Relaxed surfaces of AgTa2F12 (P-1)

Miller indices refer to the conventional cell with roughly a = 5.2 Å, b = 5.5 Å, c = 9.0 Å, alpha = 75.9°, beta = 88.5°, gamma = 62.9°. A slab's termination, or an adsorbate's site, needn't be the most stable one. Unless it was free, the lattice is the bulk crystal's, which may come from another functional.

A (101) slab (3 Ag, 36 F and 6 Ta atoms, net moment 3 μB), relaxed in r2SCAN+rVV10:
45
Lattice="5.4209 0 0 -0.006 9.9714 0 0 0 26.0364" pbc="T T F"
F 1.68 8.468 7.435
F 2.234 3.602 7.489
F 0.047 2.102 8.216
F 5.301 6.919 8.382
F 2.595 1.102 8.57
F 2.477 6.273 8.655
Ta 1.649 2.629 8.976
Ag 4.25 5.297 9.171
Ta 1.443 7.928 9.2
F 0.616 4.267 9.544
F 0.449 9.418 9.659
F 3.186 3.591 9.836
F 3.057 8.521 9.892
F 0.901 6.922 10.698
F 1.301 2.055 10.756
F 3.978 1.169 11.324
F 3.612 6.087 11.388
F 1.878 9.553 12.223
F 1.799 4.559 12.398
F 4.495 8.656 12.425
F 4.374 3.892 12.562
Ta 3.518 0.186 12.844
Ag 0.734 2.856 13.018
Ta 3.37 5.526 13.193
F 2.514 1.82 13.475
F 5.089 1.153 13.639
F 2.387 7.027 13.612
F 5.004 6.13 13.814
F 3.27 9.597 14.648
F 2.91 4.543 14.713
F 0.166 3.657 15.28
F 0.561 8.762 15.338
F 3.826 7.163 16.145
F 3.702 2.121 16.2
F 1.012 6.266 16.378
F 0.852 1.445 16.492
Ta 0.019 7.755 16.837
Ag 2.638 0.415 16.866
Ta 5.24 3.083 17.06
F 4.405 9.41 17.382
F 4.293 4.61 17.466
F 1.581 8.764 17.654
F 1.42 3.61 17.82
F 4.654 2.11 18.548
F 5.202 7.215 18.601

A (100) slab (3 Ag, 36 F and 6 Ta atoms, net moment 3 μB), relaxed in r2SCAN+rVV10:
45
Lattice="5.4209 0 0 2.0475 8.5249 0 0 0 29.7919" pbc="T T F"
F 5.006 1.753 7.405
F 3.212 0.785 8.965
F 3.797 3.582 9.013
Ta 4.782 2.04 9.23
F 0.387 0.301 9.458
F 0.988 2.878 9.537
F 2.003 5.895 9.618
Ag 4.194 8.179 10.362
F 4.293 1.808 11.036
F 5.314 4.925 11.11
F 5.958 7.453 11.214
Ta 1.544 5.708 11.416
F 2.493 4.163 11.731
F 3.112 6.928 11.68
F 1.575 1.397 11.968
F 6.695 6.041 13.273
F 5.795 3.264 13.52
F 5.184 0.513 13.577
Ta 1.34 1.724 13.83
F 4.377 8.498 14.007
F 2.983 2.533 14.096
F 3.945 5.511 14.156
Ag 6.155 7.796 14.896
F 0.895 1.557 15.636
F 1.857 4.535 15.696
F 2.512 7.095 15.785
Ta 3.501 5.344 15.962
F 5.078 6.556 16.214
F 4.467 3.804 16.272
F 3.567 1.027 16.519
F 3.266 5.671 17.824
F 1.729 0.14 18.112
F 2.347 2.905 18.061
Ta 3.297 1.36 18.376
F 6.351 8.14 18.578
F 4.948 2.143 18.682
F 5.968 5.26 18.756
Ag 2.694 7.414 19.43
F 2.838 1.173 20.174
F 3.853 4.19 20.255
F 4.454 6.768 20.334
Ta 5.48 5.028 20.562
F 1.044 3.486 20.779
F 1.628 6.283 20.827
F 5.256 5.315 22.387
